Relaxed structures from a DFT study of MoOCl4 adsorbed on bare C54-TiSi2(001)

They can include metastable forms and reference structures, such as a clean host or a free molecule. Learned potentials proposed many of the starting structures, and made any amorphous part.

A slab (4 Cl, 1 Mo, 1 O, 64 Si and 32 Ti atoms), relaxed in r2SCAN+rVV10 with the first 48 atoms held:
102
Lattice="12.5473 0 0 -1.763 12.492 0 0 0 27" pbc="T T F"
Si 4.962 0.254 5
Ti 2.242 0.781 5
Si 12.07 1.307 5
Si 9.447 1.816 5
Ti 6.727 2.342 5
Si 4.008 2.869 5
Si 1.384 3.377 5
Ti 11.212 3.904 5
Si 8.493 4.43 5
Si 5.869 4.939 5
Ti 3.15 5.465 5
Si 0.43 5.992 5
Si 10.354 6.5 5
Ti 7.635 7.027 5
Si 4.915 7.553 5
Si 2.292 8.062 5
Ti -0.428 8.588 5
Si 9.4 9.115 5
Si 6.776 9.623 5
Ti 4.057 10.15 5
Si 1.337 10.676 5
Si -1.286 11.184 5
Ti 8.542 11.711 5
Si 5.822 12.238 5
Ti 0 0 7.127
Si 9.828 0.527 7.127
Si 7.204 1.035 7.127
Ti 4.485 1.562 7.127
Si 1.765 2.088 7.127
Si 11.689 2.596 7.127
Ti 8.97 3.123 7.127
Si 6.25 3.65 7.127
Si 3.627 4.158 7.127
Ti 0.907 4.684 7.127
Si 10.735 5.211 7.127
Si 8.112 5.719 7.127
Ti 5.392 6.246 7.127
Si 2.673 6.773 7.127
Si 0.049 7.281 7.127
Ti 9.877 7.808 7.127
Si 7.157 8.334 7.127
Si 4.534 8.842 7.127
Ti 1.815 9.369 7.127
Si -0.905 9.896 7.127
Si 9.019 10.404 7.127
Ti 6.299 10.931 7.127
Si 3.58 11.457 7.127
Si 0.956 11.965 7.127
Si 9.877 4.181 9.246
Ti 11.658 6.253 9.247
Si 0.896 8.322 9.241
Ti 4.511 12.49 9.241
Si 3.564 0.51 9.27
Si 0.885 1.068 9.272
Ti 10.762 1.575 9.313
Si 8.059 2.047 9.289
Si 5.439 2.532 9.29
Ti 2.713 3.132 9.287
Si -0.014 3.671 9.316
Ti 7.169 4.675 9.34
Si 4.48 5.193 9.261
Si 1.829 5.719 9.257
Si 8.951 6.784 9.265
Si 6.304 7.302 9.261
Ti 3.61 7.817 9.336
Si 10.799 8.841 9.322
Ti 8.062 9.365 9.271
Si 5.347 9.957 9.288
Si 2.726 10.442 9.287
Ti 0.021 10.926 9.323
Si 9.889 11.408 9.274
Si 7.23 11.971 9.278
Si 11.234 0.162 11.328
Si 3.231 1.732 11.324
Si 10.272 3.063 11.325
Si 0.517 9.432 11.324
Si 7.584 10.744 11.335
Si -0.413 12.401 11.345
Si 7.706 3.213 11.39
Ti 4.99 3.853 11.367
Si 2.143 4.551 11.352
Si -0.429 5.017 11.438
Ti 9.402 5.483 11.398
Si 6.654 6.181 11.394
Si 4.128 6.315 11.394
Ti 1.401 7.035 11.394
Si 11.235 7.478 11.438
Si 8.597 7.971 11.354
Ti 5.79 8.64 11.373
Si 3.082 9.268 11.382
Ti 8.603 0.751 11.546
Si 5.86 1.191 11.469
Ti 0.447 2.313 11.508
Si 4.937 11.291 11.46
Ti 2.19 11.729 11.54
Ti 10.344 10.236 11.619
O 10.4 10.5 13.415
Mo 10.764 12.372 13.437
Cl 10.043 0.625 13.712
Cl 0.763 11.757 13.696
Cl 0.563 2.309 13.853
Cl 10.734 12.25 15.808

A slab (4 Cl, 1 Mo, 1 O, 64 Si and 32 Ti atoms), relaxed in r2SCAN+rVV10 with the first 48 atoms held:
102
Lattice="12.5473 0 0 -1.763 12.492 0 0 0 27" pbc="T T F"
Si 4.962 0.254 5
Ti 2.242 0.781 5
Si 12.07 1.307 5
Si 9.447 1.816 5
Ti 6.727 2.342 5
Si 4.008 2.869 5
Si 1.384 3.377 5
Ti 11.212 3.904 5
Si 8.493 4.43 5
Si 5.869 4.939 5
Ti 3.15 5.465 5
Si 0.43 5.992 5
Si 10.354 6.5 5
Ti 7.635 7.027 5
Si 4.915 7.553 5
Si 2.292 8.062 5
Ti -0.428 8.588 5
Si 9.4 9.115 5
Si 6.776 9.623 5
Ti 4.057 10.15 5
Si 1.337 10.676 5
Si -1.286 11.184 5
Ti 8.542 11.711 5
Si 5.822 12.238 5
Ti 0 0 7.127
Si 9.828 0.527 7.127
Si 7.204 1.035 7.127
Ti 4.485 1.562 7.127
Si 1.765 2.088 7.127
Si 11.689 2.596 7.127
Ti 8.97 3.123 7.127
Si 6.25 3.65 7.127
Si 3.627 4.158 7.127
Ti 0.907 4.684 7.127
Si 10.735 5.211 7.127
Si 8.112 5.719 7.127
Ti 5.392 6.246 7.127
Si 2.673 6.773 7.127
Si 0.049 7.281 7.127
Ti 9.877 7.808 7.127
Si 7.157 8.334 7.127
Si 4.534 8.842 7.127
Ti 1.815 9.369 7.127
Si -0.905 9.896 7.127
Si 9.019 10.404 7.127
Ti 6.299 10.931 7.127
Si 3.58 11.457 7.127
Si 0.956 11.965 7.127
Si 8.069 2.052 9.246
Ti 2.703 3.123 9.226
Si 4.47 5.196 9.249
Si 6.303 7.291 9.24
Ti 8.078 9.365 9.226
Ti 6.293 0.002 9.285
Si 3.553 0.546 9.31
Si 0.916 1.055 9.254
Ti 10.758 1.546 9.316
Si 5.417 2.589 9.25
Si -0.027 3.675 9.273
Si 9.885 4.191 9.293
Ti 7.182 4.679 9.335
Si 1.837 5.685 9.333
Ti 11.653 6.219 9.28
Si 8.927 6.793 9.309
Ti 3.61 7.807 9.318
Si 0.894 8.33 9.31
Si 10.806 8.865 9.271
Si 5.367 9.905 9.254
Si 2.723 10.477 9.257
Ti 0.031 10.943 9.342
Si 9.876 11.426 9.299
Si 7.257 11.917 9.284
Si 5.755 1.413 11.339
Si 7.716 3.154 11.346
Si 6.618 6.166 11.335
Si 4.096 6.305 11.348
Si 10.912 7.533 11.276
Si 3.124 9.351 11.322
Si -0.484 12.438 11.348
Si 11.268 0.123 11.398
Ti 8.565 0.734 11.391
Si 3.124 1.901 11.413
Ti 0.42 2.394 11.39
Si 10.287 3.013 11.383
Ti 4.971 3.88 11.379
Si 2.242 4.285 11.428
Si 8.425 8.143 11.431
Ti 5.814 8.597 11.376
Si 7.666 10.591 11.413
Si 5.096 11.104 11.358
Ti 1.448 7.051 11.521
Si 0.6 9.55 11.481
Ti 10.39 10.084 11.541
Si -0.289 5.001 11.555
Ti 9.286 5.434 11.569
Ti 2.265 11.768 11.575
O 0.145 6.122 12.774
Mo -0.421 8.174 13.173
Cl 9.19 5.46 13.838
Cl 2.189 11.804 13.83
Cl 1.889 7.896 13.919
Cl 10.677 9.921 13.975

A slab (4 Cl, 1 Mo, 1 O, 64 Si and 32 Ti atoms, net moment 1.8 μB), relaxed in r2SCAN+rVV10 with the first 48 atoms held:
102
Lattice="12.5473 0 0 -1.763 12.492 0 0 0 27" pbc="T T F"
Si 4.962 0.254 5
Ti 2.242 0.781 5
Si 12.07 1.307 5
Si 9.447 1.816 5
Ti 6.727 2.342 5
Si 4.008 2.869 5
Si 1.384 3.377 5
Ti 11.212 3.904 5
Si 8.493 4.43 5
Si 5.869 4.939 5
Ti 3.15 5.465 5
Si 0.43 5.992 5
Si 10.354 6.5 5
Ti 7.635 7.027 5
Si 4.915 7.553 5
Si 2.292 8.062 5
Ti -0.428 8.588 5
Si 9.4 9.115 5
Si 6.776 9.623 5
Ti 4.057 10.15 5
Si 1.337 10.676 5
Si -1.286 11.184 5
Ti 8.542 11.711 5
Si 5.822 12.238 5
Ti 0 0 7.127
Si 9.828 0.527 7.127
Si 7.204 1.035 7.127
Ti 4.485 1.562 7.127
Si 1.765 2.088 7.127
Si 11.689 2.596 7.127
Ti 8.97 3.123 7.127
Si 6.25 3.65 7.127
Si 3.627 4.158 7.127
Ti 0.907 4.684 7.127
Si 10.735 5.211 7.127
Si 8.112 5.719 7.127
Ti 5.392 6.246 7.127
Si 2.673 6.773 7.127
Si 0.049 7.281 7.127
Ti 9.877 7.808 7.127
Si 7.157 8.334 7.127
Si 4.534 8.842 7.127
Ti 1.815 9.369 7.127
Si -0.905 9.896 7.127
Si 9.019 10.404 7.127
Ti 6.299 10.931 7.127
Si 3.58 11.457 7.127
Si 0.956 11.965 7.127
Ti 6.273 -0.001 9.241
Si 9.877 4.18 9.243
Ti 11.66 6.25 9.243
Si 0.897 8.32 9.24
Si 3.567 0.506 9.269
Si 0.887 1.059 9.279
Ti 10.765 1.571 9.317
Si 8.057 2.052 9.29
Si 5.438 2.534 9.291
Ti 2.715 3.132 9.287
Si -0.015 3.673 9.313
Ti 7.168 4.676 9.332
Si 4.48 5.195 9.262
Si 1.829 5.721 9.256
Si 8.954 6.777 9.262
Si 6.304 7.298 9.262
Ti 3.612 7.817 9.331
Si 10.806 8.835 9.319
Ti 8.061 9.366 9.278
Si 5.348 9.958 9.29
Si 2.728 10.438 9.288
Ti 0.024 10.925 9.324
Si 9.889 11.411 9.279
Si 7.222 11.981 9.274
Si 11.227 0.151 11.344
Si 3.221 1.722 11.322
Si 10.27 3.06 11.319
Si 2.146 4.554 11.349
Si 8.595 7.952 11.35
Si 0.517 9.435 11.319
Si 7.573 10.769 11.325
Si 7.698 3.227 11.386
Ti 4.98 3.853 11.371
Si -0.431 5.011 11.431
Ti 9.403 5.478 11.397
Si 6.653 6.167 11.389
Si 4.124 6.324 11.393
Ti 1.398 7.035 11.395
Si 11.229 7.472 11.433
Ti 5.798 8.639 11.376
Si 3.087 9.26 11.383
Si -0.414 12.396 11.361
Si 5.854 1.196 11.464
Ti 0.444 2.321 11.501
Si 4.94 11.292 11.461
Ti 2.197 11.724 11.546
Ti 8.595 0.761 11.557
Ti 10.332 10.193 11.637
O 10.389 10.463 13.388
Mo 10.768 12.394 13.464
Cl 9.986 0.656 13.712
Cl 0.795 11.718 13.687
Cl 0.526 2.352 13.845
Cl 10.744 12.265 15.818

A slab (4 Cl, 1 Mo, 1 O, 64 Si and 32 Ti atoms), relaxed in rev-vdW-DF2 with the first 48 atoms held:
102
Lattice="12.6175 0 0 -1.7729 12.5619 0 0 0 27.1512" pbc="T T F"
Si 4.99 0.255 5.028
Ti 2.255 0.785 5.028
Si 12.138 1.314 5.028
Si 9.5 1.826 5.028
Ti 6.765 2.355 5.028
Si 4.03 2.885 5.028
Si 1.392 3.396 5.028
Ti 11.275 3.926 5.028
Si 8.541 4.455 5.028
Si 5.902 4.967 5.028
Ti 3.168 5.496 5.028
Si 0.432 6.026 5.028
Si 10.412 6.536 5.028
Ti 7.678 7.066 5.028
Si 4.942 7.595 5.028
Si 2.305 8.107 5.028
Ti -0.43 8.636 5.028
Si 9.453 9.166 5.028
Si 6.814 9.677 5.028
Ti 4.08 10.207 5.028
Si 1.344 10.736 5.028
Si -1.293 11.247 5.028
Ti 8.59 11.777 5.028
Si 5.855 12.306 5.028
Ti 0 0 7.167
Si 9.883 0.53 7.167
Si 7.244 1.041 7.167
Ti 4.51 1.571 7.167
Si 1.775 2.1 7.167
Si 11.755 2.611 7.167
Ti 9.02 3.141 7.167
Si 6.285 3.67 7.167
Si 3.647 4.181 7.167
Ti 0.912 4.71 7.167
Si 10.795 5.24 7.167
Si 8.157 5.751 7.167
Ti 5.422 6.281 7.167
Si 2.688 6.811 7.167
Si 0.049 7.322 7.167
Ti 9.932 7.852 7.167
Si 7.197 8.381 7.167
Si 4.559 8.892 7.167
Ti 1.825 9.421 7.167
Si -0.91 9.951 7.167
Si 9.069 10.462 7.167
Ti 6.334 10.992 7.167
Si 3.6 11.521 7.167
Si 0.961 12.032 7.167
Si 3.596 0.517 9.321
Si 0.879 1.067 9.32
Si 8.107 2.067 9.346
Si 5.464 2.551 9.336
Ti 2.729 3.149 9.337
Si 9.924 4.197 9.299
Si 4.511 5.227 9.312
Si 1.831 5.749 9.307
Ti 11.723 6.288 9.305
Si 9.01 6.824 9.315
Si 6.333 7.338 9.313
Si 0.907 8.377 9.294
Ti 8.106 9.418 9.323
Si 5.382 10.008 9.335
Si 2.738 10.491 9.343
Si 9.949 11.477 9.322
Si 7.26 12.035 9.331
Ti 4.536 12.56 9.296
Ti 10.817 1.584 9.358
Si -0.005 3.687 9.362
Ti 7.21 4.701 9.385
Ti 3.628 7.86 9.381
Si 10.85 8.896 9.368
Ti 0.026 10.987 9.369
Si 11.295 0.182 11.387
Si 3.231 1.742 11.389
Si 10.338 3.07 11.397
Ti 5.005 3.88 11.422
Si 2.169 4.572 11.423
Ti 9.463 5.515 11.445
Ti 1.399 7.074 11.44
Si 8.633 8.019 11.426
Ti 5.829 8.68 11.428
Si 0.513 9.498 11.399
Si 7.636 10.805 11.405
Si -0.411 12.456 11.405
Si 5.873 1.225 11.522
Si 7.749 3.255 11.463
Si -0.412 5.014 11.492
Si 6.698 6.19 11.457
Si 4.146 6.374 11.457
Si 11.278 7.555 11.489
Si 3.099 9.3 11.456
Si 4.983 11.328 11.513
Ti 8.65 0.759 11.592
Ti 0.452 2.32 11.552
Ti 2.202 11.794 11.584
Ti 10.394 10.296 11.671
O 10.441 10.565 13.468
Mo 10.823 12.454 13.499
Cl 0.747 11.811 13.747
Cl 10.105 0.645 13.764
Cl 0.587 2.316 13.9
Cl 10.789 12.344 15.872

A slab (4 Cl, 1 Mo, 1 O, 64 Si and 32 Ti atoms), relaxed in vdW-DF2 with the first 48 atoms held:
102
Lattice="12.8861 0 0 -1.8106 12.8293 0 0 0 27.729" pbc="T T F"
Si 5.096 0.261 5.135
Ti 2.303 0.802 5.135
Si 12.396 1.342 5.135
Si 9.702 1.865 5.135
Ti 6.909 2.405 5.135
Si 4.116 2.946 5.135
Si 1.421 3.468 5.135
Ti 11.515 4.009 5.135
Si 8.722 4.55 5.135
Si 6.028 5.072 5.135
Ti 3.235 5.613 5.135
Si 0.442 6.154 5.135
Si 10.634 6.676 5.135
Ti 7.841 7.217 5.135
Si 5.048 7.757 5.135
Si 2.354 8.28 5.135
Ti -0.44 8.82 5.135
Si 9.654 9.361 5.135
Si 6.959 9.883 5.135
Ti 4.166 10.424 5.135
Si 1.373 10.964 5.135
Si -1.321 11.486 5.135
Ti 8.773 12.027 5.135
Si 5.979 12.568 5.135
Ti 0 0 7.319
Si 10.093 0.541 7.319
Si 7.399 1.063 7.319
Ti 4.606 1.604 7.319
Si 1.813 2.144 7.319
Si 12.005 2.666 7.319
Ti 9.212 3.207 7.319
Si 6.419 3.749 7.319
Si 3.725 4.27 7.319
Ti 0.931 4.811 7.319
Si 11.025 5.352 7.319
Si 8.331 5.873 7.319
Ti 5.538 6.415 7.319
Si 2.745 6.956 7.319
Si 0.05 7.478 7.319
Ti 10.144 8.019 7.319
Si 7.35 8.559 7.319
Si 4.656 9.081 7.319
Ti 1.864 9.622 7.319
Si -0.929 10.163 7.319
Si 9.262 10.685 7.319
Ti 6.469 11.226 7.319
Si 3.677 11.766 7.319
Si 0.982 12.288 7.319
Si 5.539 2.65 9.447
Ti 6.447 0.003 9.547
Si 3.687 0.529 9.491
Ti 11.05 1.59 9.532
Si 8.283 2.121 9.534
Ti 2.785 3.218 9.534
Si -0.005 3.759 9.509
Si 10.164 4.221 9.51
Ti 7.366 4.817 9.548
Si 4.596 5.359 9.475
Si 1.828 5.896 9.502
Si 9.144 6.927 9.52
Si 6.561 7.478 9.545
Ti 3.718 8.009 9.55
Si 0.875 8.582 9.534
Si 11.173 9.124 9.476
Ti 8.312 9.591 9.52
Si 5.554 10.164 9.456
Si 2.768 10.711 9.515
Si 7.432 12.246 9.531
Si 0.92 1.042 9.564
Ti 11.943 6.454 9.623
Ti 0.018 11.237 9.575
Si 10.115 11.765 9.556
Si 10.129 8.086 11.437
Si 5.928 1.539 11.587
Si 3.333 1.744 11.582
Si 7.858 3.345 11.647
Ti 5.08 3.985 11.56
Si 2.347 4.781 11.629
Ti 5.858 8.818 11.619
Si 3.149 9.503 11.627
Si 7.72 10.975 11.65
Si 5.148 11.3 11.569
Si 10.473 2.987 11.659
Si -0.342 4.862 11.713
Ti 9.673 5.495 11.691
Si 6.991 6.401 11.748
Si 4.413 6.478 11.682
Ti 1.469 7.259 11.672
Si 0.585 9.735 11.684
Si -0.295 12.729 11.735
Si 11.412 0.295 11.766
Ti 8.658 0.729 11.835
Ti 0.448 2.364 11.763
Ti 2.416 12.068 11.82
Ti 10.741 10.628 11.884
Si 11.885 6.928 12.613
O 11.018 10.898 13.721
Mo 10.967 12.808 13.709
Cl 8.297 0.693 14.099
Cl 2.545 12.099 14.119
Cl 0.959 2.263 14.155
Cl 11.542 0.396 15.689

A slab (4 Cl, 1 Mo, 1 O, 64 Si and 32 Ti atoms, net moment 0.4 μB), relaxed in optB88-vdW with the first 48 atoms held:
102
Lattice="12.6778 0 0 -1.7814 12.6219 0 0 0 27.2808" pbc="T T F"
Si 5.014 0.257 5.052
Ti 2.265 0.789 5.052
Si 12.195 1.321 5.052
Si 9.545 1.835 5.052
Ti 6.797 2.366 5.052
Si 4.05 2.899 5.052
Si 1.398 3.412 5.052
Ti 11.329 3.945 5.052
Si 8.581 4.476 5.052
Si 5.93 4.99 5.052
Ti 3.183 5.522 5.052
Si 0.434 6.054 5.052
Si 10.462 6.568 5.052
Ti 7.714 7.1 5.052
Si 4.966 7.632 5.052
Si 2.316 8.146 5.052
Ti -0.433 8.677 5.052
Si 9.498 9.21 5.052
Si 6.847 9.723 5.052
Ti 4.099 10.256 5.052
Si 1.351 10.787 5.052
Si -1.299 11.3 5.052
Ti 8.631 11.833 5.052
Si 5.883 12.365 5.052
Ti 0 0 7.201
Si 9.93 0.532 7.201
Si 7.279 1.046 7.201
Ti 4.532 1.578 7.201
Si 1.783 2.11 7.201
Si 11.811 2.623 7.201
Ti 9.063 3.156 7.201
Si 6.315 3.688 7.201
Si 3.665 4.201 7.201
Ti 0.916 4.733 7.201
Si 10.847 5.265 7.201
Si 8.196 5.779 7.201
Ti 5.448 6.311 7.201
Si 2.701 6.843 7.201
Si 0.049 7.357 7.201
Ti 9.98 7.889 7.201
Si 7.231 8.421 7.201
Si 4.581 8.934 7.201
Ti 1.834 9.466 7.201
Si -0.914 9.999 7.201
Si 9.113 10.512 7.201
Ti 6.364 11.045 7.201
Si 3.617 11.576 7.201
Si 0.966 12.089 7.201
Si 9.97 4.213 9.337
Si 1.84 5.773 9.345
Ti 11.78 6.317 9.338
Si 0.915 8.419 9.331
Ti 4.559 12.62 9.33
Si 3.617 0.517 9.36
Si 0.882 1.071 9.36
Ti 10.871 1.593 9.402
Si 8.149 2.072 9.386
Si 5.495 2.553 9.376
Ti 2.744 3.163 9.382
Si -0.004 3.706 9.404
Ti 7.244 4.725 9.437
Si 4.538 5.247 9.353
Si 9.057 6.858 9.352
Si 6.357 7.373 9.352
Ti 3.648 7.895 9.436
Si 10.904 8.936 9.41
Ti 8.142 9.464 9.369
Si 5.405 10.068 9.374
Si 2.75 10.545 9.383
Ti 0.026 11.037 9.412
Si 10.004 11.529 9.363
Si 7.293 12.095 9.369
Si 11.352 0.17 11.429
Si 3.261 1.741 11.432
Si 10.379 3.094 11.443
Si 0.517 9.531 11.443
Si 7.664 10.872 11.444
Si -0.411 12.525 11.45
Si 7.789 3.25 11.506
Ti 5.043 3.885 11.451
Si 2.155 4.604 11.471
Si -0.424 5.039 11.537
Ti 9.51 5.541 11.476
Si 6.725 6.256 11.512
Si 4.171 6.362 11.512
Ti 1.407 7.108 11.47
Si 11.336 7.586 11.534
Si 8.688 8.041 11.47
Ti 5.849 8.736 11.452
Si 3.106 9.364 11.498
Ti 8.705 0.765 11.644
Si 5.914 1.186 11.598
Ti 0.453 2.333 11.592
Si 5.005 11.418 11.586
Ti 2.205 11.848 11.634
Ti 10.442 10.338 11.719
O 10.497 10.61 13.509
Mo 10.879 12.512 13.551
Cl 10.152 0.655 13.826
Cl 0.775 11.853 13.805
Cl 0.59 2.333 13.947
Cl 10.855 12.396 15.927

The free adsorbate (4 Cl, 1 Mo and 1 O atoms), relaxed in optB88-vdW:
6
pbc="F F F"
Mo -0.076 -0.005 -0.062
O -1.369 -0.097 -1.111
Cl -0.722 -1.355 1.689
Cl -0.547 1.774 1.317
Cl 1.327 -1.719 -0.685
Cl 1.387 1.402 -1.149

A slab (4 Cl, 1 Mo, 1 O, 64 Si and 32 Ti atoms), relaxed in rev-vdW-DF2 with the first 48 atoms held:
102
Lattice="12.6175 0 0 -1.7729 12.5619 0 0 0 27.1512" pbc="T T F"
Si 4.99 0.255 5.028
Ti 2.255 0.785 5.028
Si 12.138 1.314 5.028
Si 9.5 1.826 5.028
Ti 6.765 2.355 5.028
Si 4.03 2.885 5.028
Si 1.392 3.396 5.028
Ti 11.275 3.926 5.028
Si 8.541 4.455 5.028
Si 5.902 4.967 5.028
Ti 3.168 5.496 5.028
Si 0.432 6.026 5.028
Si 10.412 6.536 5.028
Ti 7.678 7.066 5.028
Si 4.942 7.595 5.028
Si 2.305 8.107 5.028
Ti -0.43 8.636 5.028
Si 9.453 9.166 5.028
Si 6.814 9.677 5.028
Ti 4.08 10.207 5.028
Si 1.344 10.736 5.028
Si -1.293 11.247 5.028
Ti 8.59 11.777 5.028
Si 5.855 12.306 5.028
Ti 0 0 7.167
Si 9.883 0.53 7.167
Si 7.244 1.041 7.167
Ti 4.51 1.571 7.167
Si 1.775 2.1 7.167
Si 11.755 2.611 7.167
Ti 9.02 3.141 7.167
Si 6.285 3.67 7.167
Si 3.647 4.181 7.167
Ti 0.912 4.71 7.167
Si 10.795 5.24 7.167
Si 8.157 5.751 7.167
Ti 5.422 6.281 7.167
Si 2.688 6.811 7.167
Si 0.049 7.322 7.167
Ti 9.932 7.852 7.167
Si 7.197 8.381 7.167
Si 4.559 8.892 7.167
Ti 1.825 9.421 7.167
Si -0.91 9.951 7.167
Si 9.069 10.462 7.167
Ti 6.334 10.992 7.167
Si 3.6 11.521 7.167
Si 0.961 12.032 7.167
Ti 6.328 0.002 9.34
Si 0.915 1.056 9.308
Si 8.122 2.07 9.298
Si 5.436 2.604 9.3
Ti 2.717 3.142 9.28
Si -0.019 3.694 9.317
Si 9.939 4.212 9.348
Si 4.502 5.23 9.302
Ti 11.721 6.251 9.329
Si 6.332 7.324 9.293
Si 10.859 8.911 9.322
Ti 8.123 9.418 9.281
Si 5.407 9.961 9.303
Si 2.735 10.527 9.31
Si 7.289 11.99 9.328
Si 3.58 0.546 9.36
Ti 10.82 1.553 9.359
Ti 7.222 4.705 9.38
Si 1.843 5.719 9.374
Si 8.982 6.826 9.356
Ti 3.636 7.85 9.364
Si 0.908 8.379 9.357
Ti 0.029 11.003 9.389
Si 9.937 11.498 9.357
Si 10.992 7.569 11.34
Ti 8.614 0.749 11.438
Si 5.798 1.424 11.406
Ti 0.426 2.412 11.442
Si 10.35 3.003 11.448
Si 7.76 3.189 11.413
Ti 4.996 3.904 11.43
Si 6.665 6.189 11.405
Si 4.119 6.357 11.417
Ti 5.863 8.648 11.423
Si 3.15 9.382 11.39
Si 5.125 11.166 11.425
Si -0.482 12.497 11.422
Si 11.33 0.147 11.473
Si 3.152 1.906 11.478
Si 2.247 4.327 11.489
Si 8.489 8.176 11.491
Si 0.608 9.623 11.541
Si 7.72 10.685 11.473
Si -0.301 5.043 11.626
Ti 9.353 5.461 11.617
Ti 1.454 7.091 11.559
Ti 10.458 10.142 11.587
Ti 2.289 11.825 11.62
O 0.166 6.186 12.852
Mo -0.393 8.225 13.234
Cl 9.236 5.474 13.886
Cl 1.942 7.976 13.943
Cl 2.239 11.879 13.878
Cl 10.761 9.971 14.022

A slab (4 Cl, 1 Mo, 1 O, 64 Si and 32 Ti atoms), relaxed in vdW-DF2 with the first 48 atoms held:
102
Lattice="12.8861 0 0 -1.8106 12.8293 0 0 0 27.729" pbc="T T F"
Si 5.096 0.261 5.135
Ti 2.303 0.802 5.135
Si 12.396 1.342 5.135
Si 9.702 1.865 5.135
Ti 6.909 2.405 5.135
Si 4.116 2.946 5.135
Si 1.421 3.468 5.135
Ti 11.515 4.009 5.135
Si 8.722 4.55 5.135
Si 6.028 5.072 5.135
Ti 3.235 5.613 5.135
Si 0.442 6.154 5.135
Si 10.634 6.676 5.135
Ti 7.841 7.217 5.135
Si 5.048 7.757 5.135
Si 2.354 8.28 5.135
Ti -0.44 8.82 5.135
Si 9.654 9.361 5.135
Si 6.959 9.883 5.135
Ti 4.166 10.424 5.135
Si 1.373 10.964 5.135
Si -1.321 11.486 5.135
Ti 8.773 12.027 5.135
Si 5.979 12.568 5.135
Ti 0 0 7.319
Si 10.093 0.541 7.319
Si 7.399 1.063 7.319
Ti 4.606 1.604 7.319
Si 1.813 2.144 7.319
Si 12.005 2.666 7.319
Ti 9.212 3.207 7.319
Si 6.419 3.749 7.319
Si 3.725 4.27 7.319
Ti 0.931 4.811 7.319
Si 11.025 5.352 7.319
Si 8.331 5.873 7.319
Ti 5.538 6.415 7.319
Si 2.745 6.956 7.319
Si 0.05 7.478 7.319
Ti 10.144 8.019 7.319
Si 7.35 8.559 7.319
Si 4.656 9.081 7.319
Ti 1.864 9.622 7.319
Si -0.929 10.163 7.319
Si 9.262 10.685 7.319
Ti 6.469 11.226 7.319
Si 3.677 11.766 7.319
Si 0.982 12.288 7.319
Ti 2.77 3.212 9.444
Si 0.928 1.067 9.495
Si 8.293 2.128 9.482
Si 5.542 2.658 9.477
Si -0.022 3.769 9.465
Si 10.145 4.316 9.539
Si 4.581 5.367 9.49
Ti 11.948 6.396 9.536
Si 6.481 7.458 9.476
Si 11.122 9.071 9.54
Ti 8.294 9.618 9.451
Si 5.517 10.178 9.483
Si 2.791 10.77 9.494
Si 10.151 11.739 9.545
Si 7.456 12.217 9.498
Si 3.646 0.57 9.551
Ti 11.038 1.586 9.579
Ti 7.373 4.801 9.589
Si 1.861 5.821 9.619
Si 9.15 6.976 9.553
Ti 3.712 8.023 9.555
Si 0.919 8.554 9.567
Ti 0.032 11.243 9.591
Ti 4.661 12.827 9.553
Ti 8.813 0.738 11.589
Si 5.892 1.506 11.621
Ti 0.408 2.484 11.607
Ti 5.07 3.987 11.611
Si 6.76 6.33 11.64
Si 11.075 7.752 11.636
Ti 5.98 8.809 11.601
Si 3.23 9.661 11.604
Si 11.615 0.104 11.692
Si 3.189 1.963 11.708
Si 10.528 3.142 11.675
Si 7.925 3.185 11.663
Si 4.258 6.49 11.668
Si 7.874 10.882 11.746
Si 5.311 11.349 11.665
Si -0.519 12.814 11.662
Si 2.331 4.318 11.755
Ti 9.49 5.547 11.845
Ti 1.609 7.291 11.816
Si 8.619 8.529 11.808
Si 0.656 9.81 11.762
Ti 10.68 10.38 11.813
Ti 2.303 12.099 11.845
Si -0.204 5.166 11.877
O 0.245 6.351 13.045
Mo -0.368 8.418 13.475
Cl 2.347 12.195 14.149
Cl 9.349 5.617 14.16
Cl 2.007 8.151 14.335
Cl 11.063 10.232 14.319
